Relaxed structures from a DFT study of these cases:
- MoCl5 adsorbed on a full inhibitor layer of phenol (bound by phenol → C6H5O* + ½ H2; 2.6 per nm²) on bare Mo(110)
- the reaction MoCl5 → MoCl4* + Cl* at a full inhibitor layer of phenol (bound by phenol → C6H5O* + ½ H2; 2.6 per nm²) on bare Mo(110)
- the reaction [C6H5O]* + MoCl5 → Cl* + [C6H5O]MoCl4* at a full inhibitor layer of phenol (bound by phenol → C6H5O* + ½ H2; 2.6 per nm²) on bare Mo(110)
- MoCl5 adsorbed on a full inhibitor layer of phenol (bound by phenol → C6H5O* + ½ H2; 2.6 per nm²), less one molecule per cell, on bare Mo(110)

They can include metastable forms and reference structures, such as a clean host or a free molecule. Learned potentials proposed many of the starting structures, and made any amorphous part.

A slab (C24Cl5H20Mo89O4, net moment 2 μB), relaxed in r2SCAN+rVV10 with the first 44 atoms held:
142
Lattice="12.9631 0 0 -6.1003 11.8623 0 0 0 27.5" pbc="T T F"
Mo 6.482 0 6
Mo 9.15 0.539 6
Mo 11.819 1.078 6
Mo 1.525 1.618 6
Mo 4.194 2.157 6
Mo 6.863 2.696 6
Mo 9.532 3.235 6
Mo -0.762 3.774 6
Mo 1.906 4.314 6
Mo 4.575 4.853 6
Mo 7.244 5.392 6
Mo -3.05 5.931 6
Mo -0.381 6.47 6
Mo 2.288 7.01 6
Mo 4.957 7.549 6
Mo 7.625 8.088 6
Mo -2.669 8.627 6
Mo 0 9.166 6
Mo 2.669 9.706 6
Mo 5.338 10.245 6
Mo -4.957 10.784 6
Mo -2.288 11.323 6
Mo 0 0 8.223
Mo 2.669 0.539 8.223
Mo 5.338 1.078 8.223
Mo 8.007 1.618 8.223
Mo 10.676 2.157 8.223
Mo 0.381 2.696 8.223
Mo 3.05 3.235 8.223
Mo 5.719 3.774 8.223
Mo 8.388 4.314 8.223
Mo -1.906 4.853 8.223
Mo 0.763 5.392 8.223
Mo 3.431 5.931 8.223
Mo 6.1 6.47 8.223
Mo 8.769 7.01 8.223
Mo -1.525 7.549 8.223
Mo 1.144 8.088 8.223
Mo 3.813 8.627 8.223
Mo 6.482 9.166 8.223
Mo -3.813 9.706 8.223
Mo -1.144 10.245 8.223
Mo 1.525 10.784 8.223
Mo 4.194 11.323 8.223
Mo 9.527 3.247 10.417
Mo -0.775 3.757 10.45
Mo 7.227 5.418 10.429
Mo 9.897 5.937 10.416
Mo -0.399 6.474 10.424
Mo 2.282 7.025 10.438
Mo 7.605 8.064 10.446
Mo 0.027 9.152 10.446
Mo 5.344 10.245 10.435
Mo -4.917 10.759 10.439
Mo -2.27 11.341 10.447
Mo 0.405 11.854 10.426
Mo 9.143 0.563 10.479
Mo 11.82 1.094 10.454
Mo 1.522 1.627 10.47
Mo 4.179 2.143 10.452
Mo 6.852 2.693 10.467
Mo 1.891 4.323 10.462
Mo 4.578 4.844 10.498
Mo 4.934 7.55 10.49
Mo -2.666 8.621 10.471
Mo 2.695 9.714 10.466
Mo 8.361 4.289 12.538
Mo -3.816 9.676 12.546
Mo -5.968 11.846 12.531
Mo 5.413 1.049 12.608
Mo 8.027 1.665 12.632
Mo 5.701 3.814 12.613
Mo -1.882 4.876 12.567
Mo 0.823 5.359 12.567
Mo -1.526 7.507 12.641
Mo 1.154 8.108 12.554
Mo 3.77 8.681 12.614
Mo -1.129 10.148 12.644
Mo 2.781 0.456 12.74
Mo 10.688 2.153 12.678
Mo 3.051 3.137 12.66
Mo 6.055 6.544 12.721
Mo 8.742 6.966 12.687
Mo 6.462 9.203 12.662
Mo 1.503 10.814 12.713
Mo 4.23 11.334 12.68
Mo 0.353 2.779 12.784
Mo 3.362 5.967 12.77
O 9.16 2.985 14.231
O 11.863 1.942 14.432
C 9.521 4.293 14.491
C 11.913 0.59 14.592
C 0.264 0.019 14.714
O 3.193 0.164 14.726
C 6.909 0.525 14.652
C 1.649 3.113 14.709
C 0.971 4.388 14.679
C -2.077 4.615 14.732
C 8.501 5.293 14.692
C 1.788 5.612 14.657
C -1.693 6.006 14.735
C -1.593 11.737 14.684
C 5.505 0.9 14.782
C -2.711 7.032 14.764
C 0.202 10.013 14.836
C -1.207 10.342 14.817
C 4.738 10.264 14.836
C 7.216 10.444 14.76
C 3.07 3.062 14.889
C 3.214 5.538 14.936
C 8.881 6.657 14.911
C 6.051 9.661 14.882
C 1.217 11.015 14.889
C 4.611 11.7 14.852
H 7.586 1.294 15.042
C 3.805 4.244 15.066
H 7.542 4.96 15.06
H 1.32 6.473 15.131
Cl 5.899 6.636 15.057
H -4.802 10.029 15.11
H 1.052 0.58 15.191
H 5.289 1.851 15.242
H 1.124 2.311 15.21
H -1.486 3.845 15.2
H -0.738 6.25 15.18
H -2.435 7.99 15.187
H 0.463 9.019 15.195
H 9.871 0.35 15.309
H 3.459 2.167 15.342
H 0.099 4.455 15.307
H 6.137 8.694 15.346
H 3.931 9.67 15.261
H -1.905 9.724 15.369
H 2.129 10.806 15.433
O 5.053 4.046 15.538
H 3.636 6.338 15.523
H 8.209 7.299 15.46
Cl 7.584 3.033 16.89
Mo 5.403 3.844 17.459
Cl 3.201 4.623 17.939
Cl 4.908 1.834 18.375
Cl 6.303 5.518 18.681

A slab (C24Cl5H20Mo89O4, net moment 2 μB), relaxed in r2SCAN+rVV10 with the first 44 atoms held:
142
Lattice="12.9631 0 0 -6.1003 11.8623 0 0 0 27.5" pbc="T T F"
Mo 6.482 0 6
Mo 9.15 0.539 6
Mo 11.819 1.078 6
Mo 1.525 1.618 6
Mo 4.194 2.157 6
Mo 6.863 2.696 6
Mo 9.532 3.235 6
Mo -0.762 3.774 6
Mo 1.906 4.314 6
Mo 4.575 4.853 6
Mo 7.244 5.392 6
Mo -3.05 5.931 6
Mo -0.381 6.47 6
Mo 2.288 7.01 6
Mo 4.957 7.549 6
Mo 7.625 8.088 6
Mo -2.669 8.627 6
Mo 0 9.166 6
Mo 2.669 9.706 6
Mo 5.338 10.245 6
Mo -4.957 10.784 6
Mo -2.288 11.323 6
Mo 0 0 8.223
Mo 2.669 0.539 8.223
Mo 5.338 1.078 8.223
Mo 8.007 1.618 8.223
Mo 10.676 2.157 8.223
Mo 0.381 2.696 8.223
Mo 3.05 3.235 8.223
Mo 5.719 3.774 8.223
Mo 8.388 4.314 8.223
Mo -1.906 4.853 8.223
Mo 0.763 5.392 8.223
Mo 3.431 5.931 8.223
Mo 6.1 6.47 8.223
Mo 8.769 7.01 8.223
Mo -1.525 7.549 8.223
Mo 1.144 8.088 8.223
Mo 3.813 8.627 8.223
Mo 6.482 9.166 8.223
Mo -3.813 9.706 8.223
Mo -1.144 10.245 8.223
Mo 1.525 10.784 8.223
Mo 4.194 11.323 8.223
Mo 1.886 4.323 10.443
Mo 7.23 5.401 10.409
Mo 9.901 5.939 10.415
Mo -0.402 6.476 10.415
Mo 2.272 7.028 10.412
Mo 7.605 8.072 10.448
Mo 0.033 9.162 10.448
Mo -4.933 10.759 10.447
Mo -2.276 11.349 10.434
Mo 0.401 11.852 10.443
Mo 9.14 0.569 10.482
Mo 11.821 1.082 10.523
Mo 1.515 1.618 10.487
Mo 4.192 2.148 10.456
Mo 6.865 2.692 10.478
Mo 9.536 3.246 10.456
Mo -0.77 3.752 10.459
Mo 4.577 4.822 10.452
Mo 4.944 7.544 10.466
Mo -2.662 8.635 10.459
Mo 2.71 9.716 10.451
Mo 5.356 10.257 10.48
Mo 6.042 6.473 12.549
Mo 1.14 8.116 12.524
Mo -3.788 9.665 12.535
Mo 5.408 1.056 12.633
Mo 7.981 1.645 12.631
Mo 3.081 3.188 12.641
Mo 8.36 4.304 12.553
Mo -1.858 4.902 12.568
Mo 0.831 5.362 12.565
Mo 8.798 7.007 12.65
Mo -1.509 7.511 12.648
Mo 3.78 8.653 12.559
Mo -1.2 10.144 12.62
Mo 2.715 0.485 12.707
Mo 10.742 2.145 12.749
Mo 5.71 3.84 12.694
Mo 3.371 5.984 12.667
Mo 6.492 9.165 12.708
Mo 1.521 10.832 12.717
Mo -5.997 11.764 12.657
Mo 0.436 2.798 12.793
Mo 4.053 11.345 12.785
O 9.128 3.146 14.215
O -0.853 2.304 14.462
C 9.511 4.439 14.497
C 1.878 5.712 14.645
C 6.759 0.143 14.726
O 3.031 0.4 14.714
C 11.863 1.004 14.696
C 1.823 3.207 14.748
C 1.101 4.465 14.708
C -2.077 4.728 14.734
C 8.5 5.461 14.677
C -1.657 6.106 14.724
C 4.962 10.194 14.743
C 6.413 10.516 14.711
C -1.816 11.793 14.679
C 12.904 0.051 14.834
C 5.443 0.771 14.81
C 3.968 4.429 14.791
C 3.327 5.71 14.802
C -2.657 7.144 14.762
Cl 6.033 7.429 14.754
C -1.699 10.36 14.823
C 0.777 10.553 14.827
C 10.479 0.693 14.88
C 3.246 3.218 14.858
C 8.928 6.802 14.905
C -0.429 9.758 14.899
H 7.519 5.168 15.021
C 4.008 11.204 15.036
O 5.31 4.297 15.095
H 1.403 6.576 15.107
H 4.684 9.21 15.1
H 7.538 0.735 15.205
H 1.357 2.36 15.235
H -1.494 3.967 15.222
H -0.697 6.323 15.176
H -2.371 8.087 15.202
H 7.07 9.825 15.235
H -2.595 9.881 15.205
H 0.879 0.316 15.308
H 9.831 1.478 15.251
H 3.718 2.358 15.295
H 0.209 4.508 15.314
H -0.337 8.751 15.293
H 5.398 1.7 15.361
H 3.795 6.502 15.366
H 1.615 10.13 15.366
H 8.282 7.468 15.451
H 3.103 10.962 15.566
Cl 7.582 2.841 16.636
Mo 5.635 4.162 17.081
Cl 3.734 5.407 17.774
Cl 6.971 5.742 18.003
Cl 4.827 2.377 18.225

A slab (C18Cl5H15Mo89O3), relaxed in r2SCAN+rVV10 with the first 44 atoms held:
130
Lattice="12.9631 0 0 -6.1003 11.8623 0 0 0 25" pbc="T T F"
Mo 6.482 0 6
Mo 9.15 0.539 6
Mo 11.819 1.078 6
Mo 1.525 1.618 6
Mo 4.194 2.157 6
Mo 6.863 2.696 6
Mo 9.532 3.235 6
Mo -0.762 3.774 6
Mo 1.906 4.314 6
Mo 4.575 4.853 6
Mo 7.244 5.392 6
Mo -3.05 5.931 6
Mo -0.381 6.47 6
Mo 2.288 7.01 6
Mo 4.957 7.549 6
Mo 7.625 8.088 6
Mo -2.669 8.627 6
Mo 0 9.166 6
Mo 2.669 9.706 6
Mo 5.338 10.245 6
Mo -4.957 10.784 6
Mo -2.288 11.323 6
Mo 0 0 8.223
Mo 2.669 0.539 8.223
Mo 5.338 1.078 8.223
Mo 8.007 1.618 8.223
Mo 10.676 2.157 8.223
Mo 0.381 2.696 8.223
Mo 3.05 3.235 8.223
Mo 5.719 3.774 8.223
Mo 8.388 4.314 8.223
Mo -1.906 4.853 8.223
Mo 0.763 5.392 8.223
Mo 3.431 5.931 8.223
Mo 6.1 6.47 8.223
Mo 8.769 7.01 8.223
Mo -1.525 7.549 8.223
Mo 1.144 8.088 8.223
Mo 3.813 8.627 8.223
Mo 6.482 9.166 8.223
Mo -3.813 9.706 8.223
Mo -1.144 10.245 8.223
Mo 1.525 10.784 8.223
Mo 4.194 11.323 8.223
Mo 9.141 0.554 10.448
Mo 4.203 2.167 10.441
Mo -0.748 3.744 10.436
Mo 1.893 4.335 10.423
Mo 9.911 5.918 10.434
Mo -0.396 6.468 10.444
Mo 2.27 7.027 10.448
Mo 7.628 8.073 10.432
Mo -2.278 11.345 10.443
Mo 0.386 11.852 10.418
Mo 11.786 1.077 10.451
Mo 1.526 1.615 10.451
Mo 6.886 2.71 10.455
Mo 9.557 3.252 10.452
Mo 4.578 4.838 10.462
Mo 7.235 5.393 10.461
Mo 4.963 7.545 10.476
Mo -2.665 8.623 10.47
Mo 0.019 9.147 10.45
Mo 2.678 9.717 10.458
Mo 5.339 10.236 10.47
Mo -4.956 10.781 10.484
Mo 0.06 0.001 12.621
Mo 5.385 1.127 12.589
Mo 8.024 1.688 12.56
Mo 0.435 2.572 12.565
Mo 3.014 3.21 12.6
Mo -1.823 4.791 12.6
Mo 0.832 5.388 12.64
Mo 6.023 6.539 12.593
Mo 1.106 8.078 12.585
Mo -3.825 9.708 12.562
Mo -1.175 10.173 12.649
Mo 4.131 11.366 12.633
Mo 2.754 0.493 12.723
Mo 10.641 2.14 12.737
Mo 8.337 4.339 12.694
Mo 3.403 5.968 12.66
Mo 8.789 6.993 12.671
Mo -1.536 7.505 12.651
Mo 3.757 8.708 12.674
Mo 6.491 9.139 12.719
Mo 1.413 10.842 12.666
Mo 5.697 3.857 12.781
O -1.773 3.57 14.403
C 6.81 0.69 14.59
C 1.647 3.381 14.591
C 4.429 0.018 14.655
O 3.116 0.301 14.712
C 3.943 4.303 14.699
C 10.391 4.622 14.662
C -1.904 5.921 14.667
C -2.746 7.101 14.681
Mo 5.039 10.092 14.701
C 5.414 1.06 14.757
C 3.064 3.178 14.779
O 5.276 4.107 14.756
C 1.089 4.699 14.81
C 3.405 5.64 14.842
C -1.282 10.489 14.816
Cl 7.445 10.648 14.753
Cl 10.381 0.657 14.895
H 7.53 1.462 14.897
H 1.018 2.532 14.9
C 8.973 4.471 14.878
C 8.21 5.675 14.95
C 1.975 5.796 14.904
C 8.813 6.965 14.923
Cl 5.939 7.779 14.878
C 0.123 10.186 14.877
C 1.124 11.195 14.862
H -2.296 8.022 15.046
Cl 2.975 8.778 15.023
H 5.191 2.008 15.22
H 3.389 2.245 15.199
H -0.957 5.999 15.179
H 0.132 4.732 15.304
H 7.191 5.592 15.305
H 4.027 6.378 15.328
H 1.601 6.721 15.325
H 8.275 7.804 15.337
H 0.398 9.21 15.26
H 8.612 3.576 15.371
H -1.987 9.876 15.368
H 2.063 11.023 15.365
Cl 5.119 10.163 17.114

A slab (C18Cl5H15Mo89O3, net moment 0.9 μB), relaxed in r2SCAN+rVV10 with the first 44 atoms held:
130
Lattice="12.9631 0 0 -6.1003 11.8623 0 0 0 25" pbc="T T F"
Mo 6.482 0 6
Mo 9.15 0.539 6
Mo 11.819 1.078 6
Mo 1.525 1.618 6
Mo 4.194 2.157 6
Mo 6.863 2.696 6
Mo 9.532 3.235 6
Mo -0.762 3.774 6
Mo 1.906 4.314 6
Mo 4.575 4.853 6
Mo 7.244 5.392 6
Mo -3.05 5.931 6
Mo -0.381 6.47 6
Mo 2.288 7.01 6
Mo 4.957 7.549 6
Mo 7.625 8.088 6
Mo -2.669 8.627 6
Mo 0 9.166 6
Mo 2.669 9.706 6
Mo 5.338 10.245 6
Mo -4.957 10.784 6
Mo -2.288 11.323 6
Mo 0 0 8.223
Mo 2.669 0.539 8.223
Mo 5.338 1.078 8.223
Mo 8.007 1.618 8.223
Mo 10.676 2.157 8.223
Mo 0.381 2.696 8.223
Mo 3.05 3.235 8.223
Mo 5.719 3.774 8.223
Mo 8.388 4.314 8.223
Mo -1.906 4.853 8.223
Mo 0.763 5.392 8.223
Mo 3.431 5.931 8.223
Mo 6.1 6.47 8.223
Mo 8.769 7.01 8.223
Mo -1.525 7.549 8.223
Mo 1.144 8.088 8.223
Mo 3.813 8.627 8.223
Mo 6.482 9.166 8.223
Mo -3.813 9.706 8.223
Mo -1.144 10.245 8.223
Mo 1.525 10.784 8.223
Mo 4.194 11.323 8.223
Mo 11.801 1.054 10.442
Mo 1.51 1.619 10.45
Mo 4.191 2.15 10.438
Mo 1.899 4.323 10.421
Mo 4.565 4.825 10.448
Mo 7.213 5.393 10.432
Mo 9.901 5.938 10.437
Mo 7.636 8.083 10.403
Mo 0.033 9.153 10.446
Mo 5.331 10.248 10.442
Mo -2.293 11.338 10.446
Mo 0.392 11.85 10.422
Mo 9.137 0.548 10.489
Mo 6.869 2.694 10.459
Mo 9.553 3.242 10.454
Mo -0.758 3.76 10.464
Mo -0.396 6.468 10.456
Mo 2.281 7.037 10.462
Mo 4.961 7.551 10.472
Mo -2.658 8.632 10.452
Mo 2.705 9.726 10.473
Mo -4.943 10.782 10.479
Mo 5.371 1.053 12.614
Mo 7.983 1.624 12.59
Mo 0.352 2.671 12.564
Mo 3.01 3.193 12.603
Mo 8.295 4.336 12.626
Mo -1.873 4.866 12.642
Mo 3.467 5.994 12.633
Mo 6.09 6.469 12.556
Mo 8.773 6.962 12.599
Mo -1.489 7.45 12.621
Mo 1.148 8.074 12.551
Mo 6.495 9.165 12.626
Mo -3.822 9.688 12.598
Mo -1.183 10.135 12.61
Mo 12.933 0.034 12.655
Mo 2.72 0.483 12.729
Mo 10.616 2.206 12.693
Mo 5.654 3.785 12.74
Mo 0.873 5.362 12.705
Mo 1.423 10.781 12.702
Mo 4.154 11.393 12.744
Mo 3.886 8.718 12.76
O 10.034 2.509 14.636
C 1.584 3.679 14.622
O 3.113 0.216 14.705
C 6.813 0.452 14.681
C 9.84 3.829 14.659
O 5.3 3.945 14.735
C 3.994 4.266 14.684
C -2.106 6.077 14.721
C -1.698 11.73 14.68
C 5.42 0.868 14.797
C 2.976 3.263 14.782
C 8.5 4.351 14.796
C -1.964 4.648 14.824
C 3.643 5.665 14.806
C 8.368 5.798 14.783
C 9.523 6.646 14.8
Cl 7.871 9.146 14.764
C -1.37 10.315 14.794
H 0.851 2.932 14.948
C 1.211 5.063 14.869
C 2.255 6.031 14.859
C 0.018 9.955 14.863
Mo 5.665 10.276 14.873
C 1.051 10.923 14.9
H 7.555 1.176 15.035
Cl 0.222 0.392 15.064
H -1.298 6.685 15.133
Cl 3.937 11.809 15.146
H 5.19 1.832 15.231
H 3.186 2.293 15.211
H 7.448 6.206 15.194
H 2.022 7.017 15.239
Cl 3.842 8.677 15.203
H 0.262 8.952 15.206
H 7.76 3.752 15.314
H -1.104 4.155 15.251
H 4.378 6.305 15.278
H -3.525 7.58 15.334
H -2.118 9.683 15.261
H 0.324 5.299 15.44
H 1.981 10.65 15.374
Cl 5.962 10.006 17.24

A slab (C18Cl5H15Mo89O3), relaxed in r2SCAN+rVV10 with the first 44 atoms held:
130
Lattice="12.9631 0 0 -6.1003 11.8623 0 0 0 25" pbc="T T F"
Mo 6.482 0 6
Mo 9.15 0.539 6
Mo 11.819 1.078 6
Mo 1.525 1.618 6
Mo 4.194 2.157 6
Mo 6.863 2.696 6
Mo 9.532 3.235 6
Mo -0.762 3.774 6
Mo 1.906 4.314 6
Mo 4.575 4.853 6
Mo 7.244 5.392 6
Mo -3.05 5.931 6
Mo -0.381 6.47 6
Mo 2.288 7.01 6
Mo 4.957 7.549 6
Mo 7.625 8.088 6
Mo -2.669 8.627 6
Mo 0 9.166 6
Mo 2.669 9.706 6
Mo 5.338 10.245 6
Mo -4.957 10.784 6
Mo -2.288 11.323 6
Mo 0 0 8.223
Mo 2.669 0.539 8.223
Mo 5.338 1.078 8.223
Mo 8.007 1.618 8.223
Mo 10.676 2.157 8.223
Mo 0.381 2.696 8.223
Mo 3.05 3.235 8.223
Mo 5.719 3.774 8.223
Mo 8.388 4.314 8.223
Mo -1.906 4.853 8.223
Mo 0.763 5.392 8.223
Mo 3.431 5.931 8.223
Mo 6.1 6.47 8.223
Mo 8.769 7.01 8.223
Mo -1.525 7.549 8.223
Mo 1.144 8.088 8.223
Mo 3.813 8.627 8.223
Mo 6.482 9.166 8.223
Mo -3.813 9.706 8.223
Mo -1.144 10.245 8.223
Mo 1.525 10.784 8.223
Mo 4.194 11.323 8.223
Mo 9.141 0.554 10.448
Mo 4.203 2.167 10.441
Mo -0.748 3.743 10.436
Mo 1.893 4.335 10.423
Mo 9.911 5.918 10.434
Mo -0.396 6.467 10.444
Mo 2.27 7.028 10.447
Mo 7.628 8.072 10.432
Mo -2.278 11.345 10.443
Mo 0.386 11.852 10.418
Mo 11.786 1.077 10.45
Mo 1.525 1.616 10.451
Mo 6.886 2.71 10.455
Mo 9.557 3.252 10.452
Mo 4.578 4.838 10.462
Mo 7.234 5.393 10.461
Mo 4.963 7.546 10.476
Mo -2.666 8.623 10.47
Mo 0.019 9.147 10.451
Mo 2.678 9.718 10.457
Mo 5.34 10.237 10.469
Mo -4.957 10.781 10.484
Mo 0.061 0.001 12.621
Mo 5.386 1.127 12.589
Mo 8.024 1.688 12.56
Mo 0.435 2.573 12.566
Mo 3.015 3.209 12.601
Mo -1.824 4.791 12.6
Mo 0.832 5.387 12.637
Mo 6.023 6.54 12.593
Mo 1.105 8.077 12.586
Mo -3.827 9.707 12.56
Mo -1.174 10.172 12.648
Mo 4.131 11.366 12.632
Mo 2.753 0.492 12.722
Mo 10.642 2.14 12.737
Mo 8.337 4.339 12.693
Mo 3.403 5.967 12.66
Mo 8.788 6.993 12.671
Mo -1.535 7.505 12.652
Mo 3.758 8.708 12.671
Mo 6.492 9.139 12.72
Mo 1.412 10.842 12.667
Mo 5.697 3.856 12.781
O -1.774 3.571 14.402
C 6.81 0.688 14.592
C 1.65 3.373 14.596
C 4.427 0.017 14.654
O 3.114 0.301 14.71
C 3.944 4.303 14.698
C 10.391 4.623 14.661
C -1.903 5.921 14.667
C -2.745 7.102 14.682
Mo 5.033 10.09 14.701
C 5.413 1.058 14.757
C 3.067 3.176 14.78
O 5.277 4.108 14.755
C 1.088 4.69 14.808
C 3.402 5.638 14.841
C -1.285 10.488 14.815
Cl 7.436 10.652 14.756
Cl 10.38 0.657 14.894
H 7.529 1.459 14.9
H 1.025 2.523 14.907
C 8.974 4.473 14.877
C 8.211 5.678 14.95
C 1.971 5.791 14.901
C 8.814 6.967 14.923
Cl 5.936 7.779 14.879
C 0.12 10.184 14.877
C 1.122 11.192 14.862
H -2.293 8.023 15.046
Cl 2.968 8.772 15.016
H 5.191 2.006 15.221
H 3.396 2.244 15.2
H -0.954 5.999 15.178
H 0.13 4.722 15.301
H 7.192 5.595 15.304
H 4.021 6.378 15.329
H 1.593 6.714 15.321
H 8.276 7.806 15.335
H 0.393 9.208 15.259
H 8.611 3.578 15.369
H -1.991 9.875 15.365
H 2.061 11.019 15.364
Cl 5.101 10.163 17.114

A slab (C18Cl5H15Mo89O3, net moment 0.9 μB), relaxed in r2SCAN+rVV10 with the first 44 atoms held:
130
Lattice="12.9631 0 0 -6.1003 11.8623 0 0 0 25" pbc="T T F"
Mo 6.482 0 6
Mo 9.15 0.539 6
Mo 11.819 1.078 6
Mo 1.525 1.618 6
Mo 4.194 2.157 6
Mo 6.863 2.696 6
Mo 9.532 3.235 6
Mo -0.762 3.774 6
Mo 1.906 4.314 6
Mo 4.575 4.853 6
Mo 7.244 5.392 6
Mo -3.05 5.931 6
Mo -0.381 6.47 6
Mo 2.288 7.01 6
Mo 4.957 7.549 6
Mo 7.625 8.088 6
Mo -2.669 8.627 6
Mo 0 9.166 6
Mo 2.669 9.706 6
Mo 5.338 10.245 6
Mo -4.957 10.784 6
Mo -2.288 11.323 6
Mo 0 0 8.223
Mo 2.669 0.539 8.223
Mo 5.338 1.078 8.223
Mo 8.007 1.618 8.223
Mo 10.676 2.157 8.223
Mo 0.381 2.696 8.223
Mo 3.05 3.235 8.223
Mo 5.719 3.774 8.223
Mo 8.388 4.314 8.223
Mo -1.906 4.853 8.223
Mo 0.763 5.392 8.223
Mo 3.431 5.931 8.223
Mo 6.1 6.47 8.223
Mo 8.769 7.01 8.223
Mo -1.525 7.549 8.223
Mo 1.144 8.088 8.223
Mo 3.813 8.627 8.223
Mo 6.482 9.166 8.223
Mo -3.813 9.706 8.223
Mo -1.144 10.245 8.223
Mo 1.525 10.784 8.223
Mo 4.194 11.323 8.223
Mo 11.808 1.053 10.435
Mo 1.515 1.62 10.442
Mo 4.196 2.15 10.444
Mo 1.898 4.327 10.423
Mo 7.206 5.395 10.428
Mo -3.053 5.939 10.433
Mo 7.636 8.085 10.402
Mo 5.329 10.246 10.443
Mo 0.398 11.856 10.435
Mo 9.13 0.547 10.493
Mo 6.867 2.689 10.468
Mo 9.556 3.233 10.453
Mo -0.749 3.771 10.452
Mo 4.561 4.823 10.453
Mo -0.401 6.469 10.468
Mo 2.278 7.035 10.467
Mo 4.953 7.548 10.475
Mo -2.654 8.633 10.453
Mo 0.032 9.151 10.451
Mo 2.702 9.725 10.479
Mo -4.938 10.782 10.476
Mo -2.288 11.342 10.451
Mo 6.079 6.472 12.55
Mo 12.944 0.029 12.645
Mo 5.405 1.069 12.629
Mo 10.686 2.185 12.597
Mo 0.353 2.667 12.56
Mo 3.007 3.191 12.603
Mo 8.263 4.372 12.578
Mo 8.768 6.981 12.59
Mo -1.513 7.443 12.635
Mo 1.143 8.078 12.56
Mo 6.494 9.163 12.624
Mo -3.812 9.688 12.597
Mo -1.172 10.135 12.61
Mo 2.725 0.477 12.728
Mo 8.024 1.652 12.664
Mo -1.901 4.848 12.655
Mo 0.855 5.356 12.705
Mo 3.445 5.99 12.651
Mo 1.441 10.797 12.707
Mo 4.163 11.376 12.735
Mo 5.637 3.789 12.754
Mo 3.877 8.717 12.768
O 9.461 2.471 14.319
C 9.525 3.817 14.536
C 1.557 3.638 14.606
O 3.129 0.193 14.699
C 6.822 0.457 14.718
O 5.261 3.956 14.748
C 3.953 4.262 14.695
C -1.68 11.714 14.681
C 5.427 0.861 14.813
C 2.953 3.24 14.778
C -2.169 4.441 14.817
C 8.271 4.48 14.766
C 3.578 5.655 14.824
C -2.15 5.881 14.823
C 8.312 5.928 14.794
C -3.399 6.612 14.841
Cl 7.899 9.135 14.756
C 0.056 9.951 14.842
C -1.34 10.302 14.79
H 0.834 2.876 14.922
C 1.155 5.01 14.869
C 2.182 5.999 14.873
Mo 5.674 10.267 14.871
C 1.078 10.931 14.909
Cl 10.099 0.012 15.14
Cl 0.254 0.364 15.06
H 7.55 1.183 15.084
H 5.181 1.822 15.245
H 3.176 2.276 15.213
H 7.444 6.443 15.197
Cl 3.815 8.694 15.212
H 0.306 8.946 15.176
H -1.386 3.846 15.27
H 7.47 3.945 15.26
H 4.3 6.305 15.302
H -1.299 6.378 15.279
H 1.937 6.981 15.262
H -3.377 7.581 15.316
H -2.077 9.665 15.27
H 0.252 5.201 15.433
H 2.011 10.666 15.38
Cl 5.98 9.988 17.236
